Relaxed point defects in ZrCaAg2O4 (P2/c)

Each is one defect in a periodic cell, named by the atoms that it adds and removes. Nearby atoms may have rearranged, and its site needn't be the most stable one. Unless it was free, the lattice is the bulk crystal's, which may come from another functional.

One O vacancy (Ag16Ca8O31Zr8, charge +2), loosely relaxed in r2SCAN:
63
Lattice="4.8159 -6.8446 5.5319 4.8159 6.8446 5.5319 -3.4764 0 11.0556" pbc="T T T"
O -0.015 0.727 3.455
Ag 1.978 -2.378 4.092
Ag 1.962 0.727 4.157
O 3.954 -2.394 4.557
O 3.962 4.444 4.647
O 3.945 0.708 4.845
O -0.855 -0.739 6.207
Ca 4.242 -2.601 6.756
Ag 1.142 2.362 6.845
Zr 4.418 -5.981 6.9
Ag 1.1 -0.811 6.902
Zr 4.434 0.841 6.883
Ca 4.49 4.254 6.924
O 3.089 -4.457 7.387
O 3.119 2.348 7.386
O 3.079 -0.776 7.603
O 4.809 0.591 9.017
O -1.763 0.731 8.987
O 4.813 4.471 9.183
Ca 3.335 -4.417 9.646
Ag 0.324 -2.389 9.575
Zr 3.215 -0.601 9.675
Ag 6.773 0.609 9.7
Ag 0.141 0.827 9.725
Ca 3.579 2.636 9.679
Zr 3.495 5.949 9.66
O 2.394 -2.394 10.048
O 2.227 4.434 10.146
O 8.734 0.705 10.372
O 2.102 0.874 10.377
Ag 6.683 -2.397 10.556
O 3.948 -0.656 11.643
O -2.574 -0.702 11.748
O 3.986 -4.481 11.87
O 3.937 2.412 11.961
Ca 2.732 -2.577 12.403
Ag -0.605 -0.722 12.437
Ag -0.647 2.416 12.408
Ca 2.615 4.278 12.441
Zr 2.679 -5.994 12.459
Ag 5.861 -0.616 12.498
Zr 2.66 0.935 12.522
Ag 5.916 2.443 12.452
O 1.424 -4.434 12.854
O 1.338 2.386 12.947
O 1.38 -0.72 13.085
O 7.856 -0.725 13.111
O 3.083 0.743 14.54
O 3.075 -2.389 14.691
O 3.102 4.477 14.733
Ca 1.758 -4.275 15.16
Ag 5.05 -2.426 15.219
Zr 1.782 -0.889 15.166
Ca 1.775 2.601 15.232
Zr 1.75 5.948 15.195
Ag 5.028 0.703 15.25
O 6.984 0.667 15.917
O 2.195 -0.798 17.269
O 2.165 -4.414 17.479
O 2.242 2.336 17.519
Ag 4.184 -0.754 17.924
Ag 4.244 2.376 17.947
O 6.141 -0.712 18.655

One O vacancy (Ag16Ca8O31Zr8, charge +1, atomic moments summing to 0.5 μB), loosely relaxed in r2SCAN:
63
Lattice="4.8159 -6.8446 5.5319 4.8159 6.8446 5.5319 -3.4764 0 11.0556" pbc="T T T"
O 0.007 0.713 3.456
Ag 1.972 -2.378 4.128
Ag 1.969 0.774 4.165
O 3.954 -2.392 4.621
O 3.911 4.461 4.631
O 3.942 0.721 4.853
O -0.843 -0.731 6.215
Ca 4.334 -2.6 6.841
Ag 1.145 2.437 6.794
Zr 4.406 -5.984 6.908
Ag 1.123 -0.792 6.919
Zr 4.419 0.863 6.906
Ca 4.379 4.26 6.9
O 3.109 -4.448 7.412
O 3.106 2.352 7.397
O 3.108 -0.783 7.629
O -1.756 0.723 8.993
O 4.804 0.683 9.021
O 4.805 4.466 9.18
Ag 0.313 -2.399 9.591
Ca 3.469 -4.36 9.679
Zr 3.333 -0.674 9.709
Ag 6.778 0.621 9.691
Ag 0.172 0.779 9.711
Ca 3.548 2.63 9.681
Zr 3.503 5.961 9.667
Ag 6.522 -2.433 9.908
O 2.365 -2.402 10.074
O 2.221 4.453 10.161
O 8.743 0.716 10.376
O 2.147 0.796 10.37
O 3.931 -0.678 11.712
O -2.593 -0.724 11.753
O 3.951 -4.475 11.931
O 3.945 2.397 11.965
Ca 2.692 -2.582 12.422
Ag 5.925 -0.763 12.369
Ag -0.627 -0.727 12.448
Ag -0.636 2.426 12.433
Zr 2.669 -5.987 12.463
Zr 2.669 0.915 12.526
Ag 5.931 2.419 12.467
Ca 2.644 4.278 12.45
O 1.387 -4.447 12.886
O 1.355 2.393 12.941
O 1.353 -0.714 13.114
O 7.875 -0.721 13.123
O 3.083 0.744 14.552
O 3.06 -2.384 14.711
O 3.094 4.471 14.741
Ca 1.759 -4.277 15.179
Ag 5.041 -2.408 15.231
Zr 1.766 -0.882 15.19
Ag 5.05 0.734 15.24
Ca 1.752 2.611 15.233
Zr 1.729 5.935 15.208
O 7.018 0.711 15.903
O 2.205 -0.765 17.278
O 2.187 -4.444 17.476
O 2.216 2.367 17.51
Ag 4.173 -0.775 17.977
Ag 4.213 2.383 17.955
O 6.143 -0.725 18.657

One Ag vacancy (Ag15Ca8O32Zr8, charge -1), loosely relaxed in r2SCAN:
63
Lattice="4.8159 -6.8446 5.5319 4.8159 6.8446 5.5319 -3.4764 0 11.0556" pbc="T T T"
O 0.013 0.72 3.454
Ag 1.984 -2.41 4.118
Ag 1.982 0.775 4.127
O 3.964 -2.391 4.62
O 3.954 4.462 4.632
O 3.937 0.767 4.815
O -0.851 -0.728 6.202
Zr 4.395 -5.977 6.904
Ca 4.41 -2.564 6.915
Ag 1.104 -0.722 6.912
Zr 4.438 0.843 6.902
Ag 1.105 2.413 6.91
Ca 4.378 4.259 6.899
O 3.098 -4.455 7.392
O 3.096 2.374 7.382
O 3.062 -0.723 7.615
O 4.827 0.72 9.003
O -1.724 0.761 9.004
O 4.794 -2.392 9.212
O 4.805 4.455 9.185
Ca 3.52 -4.274 9.688
Ag 0.225 -2.411 9.705
Ag 6.77 -2.43 9.748
Zr 3.507 -0.873 9.676
Ag 0.235 0.776 9.682
Ag 6.775 0.763 9.724
Ca 3.511 2.571 9.66
Zr 3.515 5.971 9.675
O 2.231 4.453 10.139
O 2.22 -2.389 10.164
O 2.2 0.726 10.367
O 8.754 0.734 10.366
O -2.601 -0.721 11.739
O 3.953 -0.729 11.756
O 3.93 -4.473 11.969
O 3.928 2.388 11.957
Zr 2.59 -6.006 12.449
Ag -0.637 -0.755 12.438
Ag 5.92 -0.756 12.444
Zr 2.635 0.866 12.448
Ag -0.631 2.347 12.437
Ag 5.922 2.391 12.438
Ca 2.614 4.284 12.436
Ca 2.646 -2.582 12.451
O 1.353 -4.448 12.923
O 1.358 2.387 12.921
O 1.328 -0.714 13.128
O 7.889 -0.724 13.124
O 3.092 0.73 14.518
O 3.071 -2.384 14.719
O 3.061 4.451 14.731
Ag 5.071 -2.425 15.137
Ag 5.074 0.765 15.15
Zr 1.744 5.977 15.133
Ca 1.782 -4.253 15.206
Ca 1.773 2.591 15.202
Zr 1.802 -0.867 15.266
O 7.019 0.726 15.881
O 2.157 -0.714 17.269
O 2.197 -4.46 17.487
O 2.205 2.395 17.482
Ag 4.188 2.454 17.964
O 6.201 -0.71 18.664

One Ca vacancy (Ag16Ca7O32Zr8, charge -2), relaxed in r2SCAN:
63
Lattice="4.8159 -6.8446 5.5319 4.8159 6.8446 5.5319 -3.4764 0 11.0556" pbc="T T T"
O 0.007 0.701 3.476
Ag 1.941 -2.41 4.064
Ag 1.971 0.735 4.147
O 4.002 4.449 4.614
O 3.928 0.735 4.834
O -0.879 -0.719 6.216
Zr 4.389 -5.94 6.918
Ag 1.071 -0.704 6.924
Zr 4.383 0.803 6.916
Ag 1.12 2.427 6.869
Ca 4.381 4.249 6.914
O 2.999 -4.637 7.419
O 3.104 2.396 7.372
O 2.988 -0.59 7.65
O -1.725 0.743 8.988
O 4.841 0.728 8.997
O 4.759 4.446 9.214
O 4.843 -2.355 9.433
Ca 3.556 -4.214 9.588
Zr 3.525 -0.904 9.624
Ag 0.239 -2.4 9.673
Ag 6.801 0.734 9.677
Ag 0.237 0.755 9.685
Ca 3.484 2.566 9.653
Zr 3.481 5.979 9.66
Ag 6.821 -2.418 9.763
O 2.214 -2.398 10.155
O 2.206 4.457 10.174
O 2.197 0.733 10.378
O 8.763 0.708 10.357
O -2.598 -0.785 11.746
O 3.939 -0.699 11.766
O 3.935 -4.445 11.939
O 3.911 2.419 11.926
Zr 2.648 -5.938 12.443
Ca 2.642 -2.564 12.442
Ag 5.914 -0.763 12.436
Zr 2.647 0.874 12.443
Ag -0.587 2.359 12.435
Ag 5.878 2.354 12.445
Ca 2.644 4.276 12.443
Ag -0.633 -0.762 12.458
O 1.356 -4.445 12.944
O 1.379 2.419 12.958
O 7.882 -0.78 13.136
O 1.346 -0.692 13.115
O 3.095 0.728 14.509
O 3.072 -2.399 14.728
O 3.079 4.456 14.713
Ag 5.045 -2.404 15.219
Ag 5.057 0.754 15.192
Ca 1.809 2.566 15.231
Zr 1.799 5.981 15.219
Ca 1.731 -4.211 15.295
Zr 1.756 -0.905 15.254
O 0.44 -2.353 15.456
O 7.015 0.747 15.898
O 2.298 -0.59 17.226
O 2.29 -4.628 17.464
O 2.187 2.392 17.513
Ag 4.212 -0.701 17.958
Ag 4.172 2.428 18.009
O 6.164 -0.714 18.665

One Zr vacancy (Ag16Ca8O32Zr7, charge -4), loosely relaxed in r2SCAN:
63
Lattice="4.8159 -6.8446 5.5319 4.8159 6.8446 5.5319 -3.4764 0 11.0556" pbc="T T T"
O 0.026 0.646 3.824
Ag 1.959 -2.42 4.167
Ag 1.987 0.743 4.26
O 3.952 -2.342 4.594
O 3.96 4.412 4.627
O 3.98 0.747 4.835
O -0.9 -0.762 6.284
Ca 4.375 -2.607 6.912
Ag 1.078 -0.821 6.915
Zr 4.384 0.9 6.916
Ag 1.104 2.409 6.879
Ca 4.381 4.385 6.914
O 3.095 2.413 7.364
O 2.846 -3.987 7.566
O 3.051 -0.663 7.594
O -1.711 0.721 8.973
O 4.786 0.74 8.995
O 4.804 -2.344 9.233
O 4.8 4.405 9.2
Ca 3.564 -4.333 9.584
Ag 0.23 -2.443 9.624
Ag 6.782 0.743 9.556
Zr 3.526 6.004 9.611
Ag 6.8 -2.422 9.657
Zr 3.465 -0.898 9.653
Ag 0.222 0.742 9.688
Ca 3.473 2.597 9.653
O 2.202 -2.371 10.207
O 2.213 4.401 10.23
O 2.182 0.726 10.366
O -2.397 -0.983 11.599
O 3.927 -0.733 11.728
O 3.895 2.347 11.903
O 3.928 -4.459 11.965
Zr 2.644 -6.008 12.442
Ca 2.646 -2.615 12.44
Ag -0.567 -0.818 12.414
Zr 2.647 0.861 12.442
Ag -0.538 2.608 12.393
Ca 2.635 4.254 12.44
Ag 5.85 -0.823 12.474
Ag 5.821 2.611 12.492
O 1.364 -4.454 12.916
O 1.39 2.341 12.98
O 1.358 -0.73 13.152
O 7.681 -0.987 13.281
O 3.107 0.721 14.52
O 3.067 4.401 14.647
O 3.078 -2.373 14.675
Zr 1.816 -0.899 15.229
Ag 5.069 0.747 15.188
Ca 1.813 2.599 15.228
Ca 1.73 -4.331 15.302
Ag 5.048 -2.441 15.266
Zr 1.753 6.007 15.268
O 7 0.725 15.911
O 2.44 -3.976 17.321
O 2.229 -0.67 17.286
O 2.197 2.409 17.516
Ag 4.201 -0.818 17.972
Ag 4.189 2.411 17.994
O 6.18 -0.755 18.594
O 5.265 0.657 21.054

One Zr vacancy (Ag16Ca8O32Zr7, charge -3, atomic moments summing to 0.9 μB), loosely relaxed in r2SCAN:
63
Lattice="4.8159 -6.8446 5.5319 4.8159 6.8446 5.5319 -3.4764 0 11.0556" pbc="T T T"
O 0.034 0.645 3.815
Ag 1.96 -2.405 4.163
Ag 1.99 0.727 4.271
O 3.951 -2.338 4.612
O 3.962 4.412 4.623
O 3.984 0.743 4.834
O -0.902 -0.761 6.282
Ca 4.372 -2.54 6.914
Ag 1.072 -0.782 6.91
Zr 4.383 0.918 6.915
Ag 1.104 2.422 6.891
Ca 4.382 4.391 6.916
O 3.093 2.417 7.372
O 2.889 -4.038 7.527
O 3.045 -0.67 7.592
O -1.718 0.737 8.979
O 4.78 0.738 8.995
O 4.808 -2.341 9.215
O 4.8 4.404 9.209
Ag 6.777 0.732 9.548
Ca 3.618 -4.336 9.626
Ag 0.235 -2.44 9.621
Zr 3.526 6.003 9.608
Ag 6.801 -2.403 9.668
Zr 3.469 -0.889 9.655
Ag 0.227 0.735 9.666
Ca 3.469 2.601 9.657
O 2.215 -2.398 10.172
O 2.203 4.404 10.233
O 2.18 0.725 10.369
O -2.391 -0.976 11.603
O 3.92 -0.736 11.73
O 3.92 2.347 11.927
O 3.931 -4.455 11.969
Zr 2.645 -6.007 12.443
Ca 2.643 -2.615 12.44
Ag -0.559 -0.849 12.411
Zr 2.647 0.855 12.443
Ag -0.559 2.583 12.389
Ca 2.635 4.259 12.441
Ag 5.837 -0.854 12.482
Ag 5.844 2.586 12.497
O 1.36 -4.451 12.908
O 1.365 2.342 12.957
O 1.363 -0.73 13.151
O 7.672 -0.98 13.28
O 3.112 0.719 14.516
O 3.076 4.403 14.645
O 3.067 -2.401 14.71
Zr 1.814 -0.887 15.224
Ag 5.069 0.739 15.206
Ca 1.816 2.601 15.224
Ca 1.672 -4.335 15.252
Ag 5.043 -2.442 15.269
Zr 1.758 6.006 15.274
O 7.009 0.739 15.904
O 2.235 -0.678 17.288
O 2.4 -4.02 17.352
O 2.197 2.412 17.508
Ag 4.208 -0.772 17.974
Ag 4.188 2.425 17.98
O 6.182 -0.752 18.597
O 5.255 0.653 21.066

One interstitial O atom (Ag16Ca8O33Zr8, charge -2), relaxed in r2SCAN:
65
Lattice="4.8159 -6.8446 5.5319 4.8159 6.8446 5.5319 -3.4764 0 11.0556" pbc="T T T"
O 0.005 0.733 3.457
Ag 2.025 -2.374 4.074
Ag 2.005 0.762 4.112
O 3.994 -2.411 4.637
O 3.989 4.458 4.622
O 3.971 0.72 4.841
O -0.844 -0.685 6.193
O 5.613 -4.432 6.486
Zr 4.378 -5.959 6.916
Ca 4.308 -2.591 6.906
Ag 1.122 -0.695 6.906
Zr 4.385 0.857 6.905
Ag 1.11 2.364 6.914
Ca 4.321 4.273 6.902
O 2.993 -4.501 7.388
O 3.102 2.378 7.399
O 3.093 -0.724 7.587
O -1.761 0.722 8.934
O 4.932 0.686 8.943
O 4.826 -2.44 9.163
O 4.835 4.518 9.166
Ag 0.343 0.794 9.357
Ag 6.838 -2.49 9.56
Ag 6.865 0.719 9.628
Ca 3.487 -4.267 9.662
Ag 0.301 -2.351 9.723
Zr 3.583 -0.858 9.71
Ca 3.663 2.573 9.695
Zr 3.491 5.978 9.665
O 2.39 0.76 10.104
O 2.281 -2.386 10.182
O 2.293 4.425 10.183
O 8.788 0.758 10.359
O 0.303 0.818 11.614
O -2.691 -0.747 11.777
O 3.879 -0.699 11.759
O 3.938 -4.488 11.926
O 3.806 2.315 11.942
Zr 2.161 0.889 12.286
Zr 2.612 -5.974 12.438
Ca 2.728 -2.58 12.477
Ag 5.831 -0.686 12.474
Ag 5.783 2.309 12.486
Ca 2.762 4.264 12.485
Ag -0.717 -1.005 12.574
Ag -0.676 2.702 12.621
O 1.37 -4.432 12.935
O 7.819 -0.711 13.141
O 1.382 2.649 13.12
O 1.351 -0.94 13.233
O 3.011 0.71 14.459
O 3.145 -2.435 14.791
O 3.138 4.525 14.797
Ag 5.001 0.727 15.099
Ca 1.84 -4.268 15.234
Zr 1.851 -0.883 15.209
Zr 1.791 5.983 15.218
Ag 5.117 -2.453 15.289
Ca 1.901 2.59 15.258
O 6.962 0.714 15.877
O 2.22 -0.753 17.319
O 2.199 2.404 17.552
Ag 4.184 -0.904 18.004
Ag 4.186 2.503 18.035
O 6.159 -0.749 18.656

One interstitial Ag atom (Ag17Ca8O32Zr8, charge +1), loosely relaxed in r2SCAN:
65
Lattice="4.8159 -6.8446 5.5319 4.8159 6.8446 5.5319 -3.4764 0 11.0556" pbc="T T T"
O 0.001 0.714 3.459
Ag 1.966 -2.414 4.095
Ag 1.946 0.706 4.19
O 3.951 -2.391 4.612
O 3.943 4.461 4.587
O 3.929 0.727 4.832
O -0.914 -0.753 6.231
Zr 4.348 -5.993 6.918
Ca 4.192 -2.578 6.897
Ag 1.044 -0.73 6.94
Zr 4.354 0.893 6.925
Ag 1.071 2.414 6.94
Ca 4.302 4.267 6.89
O 3.049 -4.492 7.393
O 3.059 2.382 7.398
O 3.021 -0.689 7.592
O -1.745 0.743 8.989
O 4.811 0.727 8.987
O 4.777 -2.377 9.139
O 4.794 4.462 9.17
Ag 0.221 -2.399 9.636
Ag 6.78 -2.392 9.578
Ca 3.514 -4.266 9.671
Zr 3.491 -0.875 9.663
Ag 0.227 0.747 9.661
Ag 6.748 0.764 9.741
Ca 3.519 2.584 9.681
Zr 3.515 5.969 9.685
O 2.208 -2.389 10.127
O 2.21 4.45 10.093
O 2.189 0.725 10.369
O 8.73 0.721 10.381
O 3.943 -0.743 11.738
O -2.629 -0.75 11.753
O 3.914 -4.45 11.956
O 3.884 2.409 11.969
Zr 2.636 -5.967 12.436
Ca 2.605 -2.586 12.406
Ag -0.666 -0.915 12.435
Ag 5.905 -0.736 12.423
Zr 2.658 0.861 12.432
Ca 2.513 4.258 12.408
Ag 5.87 2.391 12.464
Ag -0.682 1.933 12.698
O 1.322 -4.448 12.896
O 1.322 2.314 12.966
O 1.302 -0.745 13.115
O 7.86 -0.712 13.131
O 3.081 0.686 14.52
O 3.059 -2.389 14.691
O 3.047 4.463 14.68
Ag 5.146 -2.403 14.815
Ca 1.697 -4.295 15.168
Zr 1.711 -0.846 15.165
Ag 5.055 0.734 15.182
Ca 1.802 2.585 15.215
Zr 1.775 5.966 15.203
O 7.01 0.727 15.893
Ag 3.676 -2.629 17.044
O 2.199 -0.714 17.288
O 2.192 -4.467 17.507
O 2.165 2.411 17.502
Ag 4.151 2.555 17.967
Ag 4.115 -0.275 18.183
O 6.111 -0.672 18.673

One interstitial Ca atom (Ag16Ca9O32Zr8, charge +2), loosely relaxed in r2SCAN:
65
Lattice="4.8159 -6.8446 5.5319 4.8159 6.8446 5.5319 -3.4764 0 11.0556" pbc="T T T"
O 0.025 0.721 3.461
Ag 1.919 -2.409 4.053
Ag 1.936 0.672 4.267
O 3.898 -2.378 4.572
O 3.902 4.466 4.571
O 3.939 0.698 4.863
O -0.893 -0.712 6.197
Zr 4.432 -5.967 6.926
Ca 4.052 -2.569 6.865
Ag 1.049 -0.676 6.93
Zr 4.397 0.878 6.945
Ag 1.093 2.392 6.932
Ca 4.302 4.273 6.869
O 3.067 -4.525 7.39
O 3.086 2.357 7.381
O 3.013 -0.66 7.606
O -1.794 0.746 8.967
O 4.826 0.724 9.003
O 4.756 -2.376 9.106
O 4.749 4.461 9.147
Ag 6.733 -2.376 9.621
Ag 0.186 0.729 9.642
Ca 3.514 -4.267 9.677
Ag 0.217 -2.42 9.717
Zr 3.482 -0.877 9.679
Ca 3.492 2.58 9.672
Zr 3.469 5.972 9.653
Ag 6.731 0.776 9.825
O 2.215 -2.395 10.175
O 2.194 4.454 10.152
O 2.15 0.715 10.355
O 8.733 0.725 10.401
O -2.609 -0.741 11.732
O 3.947 -0.721 11.745
O 3.931 -4.47 11.97
O 3.905 2.362 11.96
Zr 2.616 -5.975 12.411
Ca 2.676 -2.587 12.449
Ag -0.644 -1.05 12.387
Ag 5.927 -0.68 12.379
Zr 2.601 0.877 12.411
Ca 2.696 4.266 12.442
Ag 5.89 2.345 12.453
Ag -0.716 1.67 12.776
O 1.322 -4.421 12.854
O 1.284 2.395 12.883
O 1.317 -0.786 13.112
O 7.88 -0.677 13.101
O 3.039 0.695 14.501
Ag 5.227 -2.41 14.592
O 3.046 4.464 14.73
O 3.099 -2.416 14.917
Ca 1.602 -4.296 15.126
Zr 1.691 -0.848 15.167
Ag 5.023 0.749 15.159
Ca 1.747 2.589 15.183
Zr 1.741 5.963 15.175
O 6.98 0.732 15.87
Ca 3.776 -2.622 17.112
O 2.261 -0.849 17.296
O 2.243 -4.332 17.463
O 2.178 2.403 17.466
Ag 4.169 2.669 17.867
Ag 4.086 -0.023 18.297
O 6.098 -0.737 18.623

One interstitial Zr atom (Ag16Ca8O32Zr9, charge +4), loosely relaxed in r2SCAN:
65
Lattice="4.8159 -6.8446 5.5319 4.8159 6.8446 5.5319 -3.4764 0 11.0556" pbc="T T T"
O 0.072 0.715 3.428
Ag 1.944 -2.4 4.027
Ag 1.958 0.646 4.269
O 3.923 -2.382 4.559
O 3.97 4.474 4.567
O 3.965 0.682 4.898
O -0.86 -0.712 6.215
Zr 4.323 -6.058 6.942
Ca 3.915 -2.535 6.858
Ca 4.369 4.284 6.881
Ag 1.056 -0.645 6.974
Zr 4.307 0.965 6.998
Ag 1.09 2.431 6.968
O 3.109 -4.524 7.404
O 3.079 2.433 7.433
O 3.017 -0.611 7.626
O 4.832 -2.346 9.042
O -1.77 0.789 8.984
O 4.853 0.75 8.995
O 4.779 4.471 9.151
Ag 6.826 -2.364 9.51
Ca 3.618 -4.259 9.676
Ag 0.292 -2.407 9.691
Zr 3.553 -0.874 9.689
Ag 0.222 0.759 9.666
Ca 3.546 2.603 9.729
Zr 3.526 5.977 9.705
Ag 6.742 0.792 9.835
O 2.291 -2.401 10.122
O 2.236 4.464 10.193
O 2.201 0.715 10.38
O 8.74 0.711 10.417
O 3.97 -0.759 11.763
O -2.579 -0.685 11.755
O 3.951 -4.445 11.979
O 3.947 2.356 12.002
Zr 2.655 -5.968 12.412
Ca 2.636 -2.606 12.369
Ag -0.628 -0.949 12.38
Ag 5.932 -0.717 12.404
Zr 2.67 0.866 12.411
Ag 5.923 2.329 12.493
Ca 2.717 4.261 12.479
O 1.324 -4.438 12.813
Ag -0.676 1.82 12.879
O 1.343 2.369 12.93
O 1.33 -0.803 13.094
O 7.89 -0.693 13.106
O 3.075 0.604 14.537
Ag 5.298 -2.454 14.642
O 3.116 4.467 14.76
O 3.133 -2.486 15.031
Ca 1.489 -4.34 15.053
Zr 1.6 -0.794 15.097
Ag 5.07 0.704 15.174
Ca 1.844 2.596 15.21
Zr 1.833 5.966 15.194
O 7.039 0.738 15.866
Zr 3.545 -2.606 16.959
O 2.359 -1.052 17.274
O 2.346 -4.095 17.376
O 2.182 2.369 17.489
Ag 4.171 2.56 17.856
Ag 4.142 -0.162 18.399
O 6.166 -0.736 18.643

One interstitial Zr atom (Ag16Ca8O32Zr9, charge +3, atomic moments summing to 0.6 μB), loosely relaxed in r2SCAN:
65
Lattice="4.8159 -6.8446 5.5319 4.8159 6.8446 5.5319 -3.4764 0 11.0556" pbc="T T T"
O 0.068 0.73 3.45
Ag 1.949 -2.36 4.003
Ag 1.96 0.716 4.258
O 3.908 -2.379 4.572
O 3.952 0.731 4.885
O -0.867 -0.746 6.227
Zr 4.377 -6.029 6.949
Ca 3.806 -2.546 6.863
Ca 4.349 4.281 6.867
Ag 1.039 -0.637 6.998
Zr 4.368 0.933 6.991
Ag 1.133 2.439 6.984
O 3.073 -4.557 7.422
O 3.122 2.403 7.427
O 3.002 -0.594 7.641
O 4.815 -2.363 9.01
O 4.871 0.731 8.999
O -1.741 0.835 9.029
O 4.798 4.475 9.125
Ag 6.835 -2.386 9.475
Ca 3.597 -4.264 9.687
Ag 0.296 -2.392 9.678
Zr 3.565 -0.88 9.694
Ag 0.25 0.808 9.708
Ca 3.577 2.6 9.717
Zr 3.533 5.975 9.698
Ag 6.766 0.711 9.807
O 2.293 -2.395 10.141
O 2.276 4.452 10.126
O 2.238 0.716 10.398
O 8.738 0.684 10.431
O 4.013 -0.77 11.761
O -2.573 -0.7 11.769
O 3.998 -4.437 11.978
O 3.935 2.408 11.997
Zr 2.718 -5.969 12.44
Ca 2.69 -2.606 12.405
Ag -0.614 -0.911 12.365
Ag 5.963 -0.733 12.433
Zr 2.729 0.863 12.427
Ca 2.54 4.256 12.429
Ag 5.898 2.322 12.507
O 1.361 -4.437 12.789
Ag -0.652 1.914 12.843
O 1.393 2.274 13.011
O 1.343 -0.802 13.056
O 7.919 -0.687 13.114
O 3.088 0.566 14.563
Ag 5.248 -2.446 14.727
O 3.128 4.47 14.715
O 3.062 -2.471 14.94
Ca 1.411 -4.361 15.024
Zr 1.538 -0.76 15.058
Ag 5.075 0.649 15.238
Ca 1.887 2.602 15.229
Zr 1.859 5.968 15.204
O 0.518 4.473 15.615
O 7.056 0.732 15.895
Zr 3.276 -2.612 16.905
O 2.249 -0.949 17.28
O 2.238 -4.225 17.417
O 2.209 2.377 17.5
Ag 4.206 2.545 17.833
Ag 4.183 -0.22 18.292
O 6.22 -0.654 18.7

O in place of one Ag atom (Ag15Ca8O33Zr8, charge +1, atomic moments summing to 1.8 μB), loosely relaxed in r2SCAN:
64
Lattice="4.8159 -6.8446 5.5319 4.8159 6.8446 5.5319 -3.4764 0 11.0556" pbc="T T T"
O -0.018 0.733 3.46
Ag 1.958 0.774 4.129
Ag 1.968 -2.371 4.176
O 3.955 -2.41 4.612
O 3.955 4.476 4.659
O 3.916 0.761 4.804
O -0.881 -0.744 6.232
Ag 1.166 2.464 6.828
Zr 4.332 -5.961 6.929
Ca 4.431 -2.564 6.917
Ag 1.089 -0.766 6.927
Zr 4.439 0.82 6.896
Ca 4.42 4.223 6.951
O 3.063 -4.44 7.363
O 3.117 2.384 7.365
O 3.052 -0.731 7.602
O -1.744 0.669 8.962
O 4.808 0.713 8.999
O 4.788 -2.391 9.23
O 4.798 4.464 9.238
Ca 3.46 -4.238 9.641
Ag 0.196 -2.352 9.601
Zr 3.492 -0.867 9.667
Ag 0.222 0.704 9.675
Ag 6.766 0.72 9.704
Ca 3.491 2.558 9.653
Zr 3.49 5.971 9.664
Ag 6.755 -2.405 9.805
O 2.171 -2.372 10.131
O 2.19 4.461 10.117
O 2.181 0.727 10.375
O 8.746 0.702 10.378
O -2.598 -0.738 11.786
O 3.932 -0.735 11.755
O 3.984 -4.384 11.922
O 3.909 2.405 11.956
Zr 2.788 -5.898 12.42
Ca 2.565 -2.55 12.426
Ag 5.902 -0.78 12.438
Ag -0.643 2.301 12.437
Ag 5.893 2.377 12.417
Ca 2.591 4.244 12.393
Ag -0.638 -0.718 12.478
Zr 2.641 0.857 12.451
O 1.396 -4.503 12.902
O 1.337 2.38 12.914
O 1.314 -0.695 13.134
O 7.875 -0.743 13.128
O 3.106 0.716 14.521
O 3.013 4.489 14.647
O 3.047 -2.406 14.698
Ag 5.03 -2.371 15.138
Ca 1.756 -4.278 15.192
Ag 5.061 0.719 15.225
Ca 1.767 2.577 15.202
Zr 1.788 -0.87 15.262
Zr 1.786 5.969 15.321
O 7.027 0.734 15.923
O 2.136 -0.728 17.253
O 2.192 -4.498 17.491
O 2.246 2.347 17.484
Ag 4.227 2.151 17.964
O 4.756 -0.249 18.181
O 6.027 -0.63 18.638

O in place of one Ag atom (Ag15Ca8O33Zr8, charge -1), loosely relaxed in r2SCAN:
64
Lattice="4.8159 -6.8446 5.5319 4.8159 6.8446 5.5319 -3.4764 0 11.0556" pbc="T T T"
O -0.017 0.63 3.601
Ag 1.96 -2.409 4.211
Ag 1.957 0.689 4.259
O 3.955 -2.376 4.674
O 3.975 4.476 4.672
O 3.949 0.707 4.858
O -0.86 -0.759 6.235
Ag 1.127 -0.775 6.916
Zr 4.4 0.859 6.921
Ag 1.134 2.395 6.905
Ca 4.419 4.266 6.933
Zr 4.541 -5.946 7.004
Ca 4.552 -2.617 6.972
O 3.174 -4.471 7.376
O 3.119 2.385 7.399
O 5.985 -4.547 7.584
O 3.112 -0.757 7.592
O -1.728 0.735 8.974
O 4.845 0.718 8.996
O 4.793 4.431 9.219
O 4.811 -2.355 9.274
Ag 0.251 0.734 9.634
Ca 3.566 -4.275 9.669
Ag 0.231 -2.4 9.705
Zr 3.506 -0.867 9.7
Ag 6.807 0.726 9.73
Ca 3.52 2.561 9.69
Zr 3.475 5.94 9.682
Ag 6.787 -2.377 9.793
O 2.227 -2.404 10.154
O 2.194 4.413 10.167
O 2.197 0.724 10.372
O 8.785 0.715 10.407
O 3.992 -0.731 11.749
O -2.552 -0.724 11.768
O 3.996 2.372 11.943
O 3.963 -4.473 11.954
Zr 2.686 -5.993 12.438
Ca 2.693 -2.57 12.427
Ag 5.967 -0.732 12.424
Ag 5.999 2.385 12.383
Ag -0.596 -0.789 12.45
Zr 2.605 0.928 12.469
Ca 2.631 4.222 12.459
O 1.373 -4.46 12.849
O 1.42 2.38 12.952
O 1.354 -0.746 13.137
O 7.945 -0.69 13.126
O 3.091 0.701 14.55
O 3.041 -2.415 14.703
O 3.062 4.461 14.749
Ca 1.667 -4.268 15.105
Ag 5.036 -2.42 15.167
Zr 1.782 -0.887 15.208
Ag 5.053 0.716 15.221
Ca 1.724 2.575 15.179
Zr 1.773 5.983 15.217
O 7.016 0.716 15.902
O 2.343 -4.407 17.182
O 2.254 -0.72 17.286
O 2.205 2.378 17.481
Ag 4.201 2.415 17.902
Ag 4.211 -0.677 17.975
O 6.163 -0.717 18.673
